Relaxed structures: ErAs on Cd2SeTe(110)

The contact is strained to fit the semiconductor's face, in one or more orientations, and the learned potential PET-MAD chose the terminations. DFT then relaxed each cell, with the semiconductor's middle held.

A periodic cell with two interfaces (As32Cd41Er41Se24Te24), relaxed in r2SCAN:
162
Lattice="4.5008 6.3242 0 -13.5023 6.3242 0 1.3976 2.3205 40.4955" pbc="T T T"
Te -2.25 1.581 0
Cd -9.002 6.213 0
Cd -4.501 6.213 0
Cd 0 6.213 0
Te -11.252 7.905 0
Te -6.751 7.905 0
Te -2.25 7.905 0
Cd -9.002 12.537 0
Cd -2.25 3.273 2.25
Cd 2.25 3.273 2.25
Se -9.002 4.744 2.25
Se -4.501 4.743 2.25
Se 0 4.743 2.25
Cd -6.751 9.598 2.25
Cd -2.25 9.598 2.25
Se -9.001 11.068 2.25
Te -2.25 1.581 4.5
Cd -9.002 6.213 4.5
Cd -4.501 6.213 4.5
Cd 0 6.213 4.5
Te -11.252 7.905 4.5
Te -6.751 7.905 4.5
Te -2.25 7.905 4.5
Cd -9.002 12.537 4.5
Se -0.111 4.547 6.588
Se -8.995 10.907 6.571
Se -8.899 4.684 6.661
Se -4.577 4.755 6.714
Cd -2.422 3.153 6.894
Cd 2.206 3.196 6.851
Cd -6.655 9.565 6.863
Cd -2.21 9.422 6.977
Cd 4.443 6.427 8.411
Cd -8.826 6.614 8.469
Cd -0.067 5.894 8.827
Cd -4.569 6.425 8.764
Te 1.973 7.749 9.182
Te -11.248 7.866 9.22
Te -6.633 8.307 9.549
Te -2.217 7.821 9.575
Se -0.4 3.826 10.473
Se -4.474 4.42 10.506
Se -8.471 4.98 10.542
Se -9.591 11.241 10.512
Er 3.846 7.495 11.971
Er -0.107 8.439 12.034
Er -2.288 5.127 12.079
Er -6.282 5.83 12.1
Er -10.133 6.581 12.122
Er -4.063 9.084 12.124
Er 1.676 4.359 12.178
Er -8.013 9.861 12.266
As -11.991 8.271 13.548
As -2.423 2.77 13.588
As -0.141 6.022 13.59
As -4.133 6.726 13.628
As -8.088 7.478 13.654
As -1.912 9.855 13.662
As -5.84 10.647 13.697
As -9.731 11.511 13.822
Er -0.336 3.595 15.361
Er -4.276 4.364 15.374
Er -8.219 5.135 15.416
Er 1.928 6.76 15.379
Er -2.022 7.523 15.362
Er -5.961 8.285 15.389
Er -9.925 9.12 15.405
Er -7.639 12.28 15.425
As 1.784 4.383 16.997
As -2.131 5.166 16.965
As -6.074 5.941 16.988
As -10.003 6.748 17.007
As 4.057 7.564 16.992
As 0.109 8.335 16.984
As -3.836 9.104 16.997
As -7.775 9.899 17.009
Er -0.021 5.972 18.649
Er -3.959 6.755 18.647
Er -1.709 9.918 18.65
Er -2.273 2.817 18.652
Er -7.895 7.546 18.663
Er -11.844 8.351 18.67
Er -5.652 10.702 18.662
Er -9.591 11.508 18.669
As -0.149 3.611 20.325
As -4.089 4.406 20.31
As 2.102 6.776 20.317
As -1.838 7.56 20.304
As -5.787 8.343 20.321
As -9.722 9.141 20.333
As -3.534 11.508 20.321
As -7.466 12.3 20.328
Er 1.986 4.42 21.937
Er -1.953 5.218 21.912
Er -5.899 5.982 21.927
Er -9.826 6.776 21.929
Er 4.234 7.568 21.939
Er 0.285 8.377 21.908
Er -3.649 9.137 21.916
Er -7.596 9.932 21.941
As -2.099 2.847 23.615
As 0.165 6.048 23.639
As -3.793 6.795 23.64
As -1.563 9.934 23.625
As -5.475 10.707 23.643
As -7.749 7.583 23.681
As -11.671 8.376 23.677
As -9.432 11.54 23.703
Er 0.017 3.721 25.126
Er -3.904 4.408 25.124
Er -7.201 12.285 25.134
Er 2.272 6.869 25.234
Er -1.648 7.582 25.242
Er -5.58 8.326 25.2
Er -3.328 11.525 25.218
Er -9.566 9.175 25.296
Se -9.621 6.764 26.911
Se 0.471 8.401 26.939
Se -5.712 6.001 26.957
Te -1.839 5.139 27.144
Te 2.046 4.459 27.232
Te -3.529 9.165 27.232
Te -7.354 9.991 27.261
Cd 4.621 7.906 27.362
Er -1.051 10.026 28.391
Cd -7.5 7.324 28.782
Cd -9.421 11.041 29.125
Cd -5.847 11.914 29.228
Cd -2.132 6.538 29.541
Se -8.069 13.277 29.705
Te -0.819 4.141 31.278
Cd -2.86 8.447 31.326
Te -5.237 10.144 31.312
Te -0.754 10.507 31.334
Cd -7.48 8.208 31.364
Te -9.812 9.931 31.621
Cd 1.216 2.275 31.787
Cd 1.494 9.04 32.136
Cd -5.298 11.787 33.63
Cd 3.7 5.535 33.686
Cd -0.893 5.572 33.7
Se -3.061 7.148 33.743
Cd -5.307 5.715 33.822
Se -7.596 7.023 33.779
Se 1.423 7.028 33.771
Se -7.572 13.288 33.847
Te -0.853 3.901 35.995
Cd -12.105 8.534 35.995
Cd -7.604 8.534 35.995
Cd -3.103 8.534 35.995
Cd 1.398 8.534 35.995
Te -9.854 10.225 35.995
Te -5.353 10.225 35.995
Te -0.853 10.225 35.995
Cd -5.353 5.594 38.245
Cd -0.853 5.594 38.245
Cd 3.648 5.594 38.245
Se -7.604 7.064 38.245
Se -3.103 7.064 38.245
Se 1.398 7.064 38.245
Cd -5.353 11.918 38.245
Se -7.604 13.388 38.245
